Relaxed structures from a DFT study of a free-standing (112) film of 8 cation layers cut from tetragonal (P42/nmc) ZrO2; indexed on a 3.6 × 3.6 × 5.2 Å cell, with 2 × (O replaced by 2 F) on each face per 37 Å² cell

They can include metastable forms, forms that only their symmetry keeps from distorting, and reference structures, such as a clean host or a free molecule. Many lattices were held, and may come from another functional. Learned potentials proposed many of the starting structures, and made any amorphous part.

A film (8 F, 28 O and 16 Zr atoms), relaxed in r2SCAN+rVV10:
52
Lattice="5.0837 0 0 0 7.2749 0 0 0 30.2" pbc="T T F"
F 3.138 0.157 6.98
F 1.942 3.788 6.982
F 0.858 1.67 8.494
F 4.212 5.314 8.492
Zr 2.512 0.484 8.736
Zr 2.561 4.123 8.739
O 3.476 2.321 9.041
O 1.593 5.959 9.038
O 3.87 0.102 10.24
O 1.198 3.74 10.236
Zr 4.957 2.166 10.487
Zr 0.117 5.804 10.487
O 1.261 0.599 10.745
O 3.808 4.24 10.743
O 3.767 2.018 12.148
O 1.306 5.653 12.148
Zr 2.513 0.384 12.364
Zr 2.563 4.022 12.368
O 1.237 2.453 12.549
O 3.837 6.089 12.551
O 1.26 0.263 13.986
O 3.818 3.9 13.987
Zr 0.018 2.278 14.183
Zr 5.06 5.917 14.183
O 3.808 0.667 14.384
O 1.271 4.304 14.385
O 1.265 2.13 15.818
O 3.813 5.769 15.818
Zr 2.561 0.518 16.02
Zr 2.52 4.158 16.018
O 3.802 2.533 16.217
O 1.278 6.172 16.217
O 3.781 0.343 17.654
O 1.304 3.98 17.654
Zr 5.06 2.414 17.834
Zr 0.026 6.051 17.84
O 1.23 0.779 18.055
O 3.858 4.415 18.054
O 3.816 2.192 19.459
O 1.282 5.832 19.456
Zr 2.424 0.624 19.714
Zr 2.669 4.262 19.716
O 1.343 2.69 19.966
O 3.758 6.329 19.962
O 0.947 0.47 21.164
O 4.15 4.108 21.16
Zr 5.063 2.303 21.462
Zr 0.03 5.943 21.466
F 3.41 1.117 21.709
F 1.687 4.761 21.708
F 0.602 2.643 23.218
F 4.483 6.274 23.22
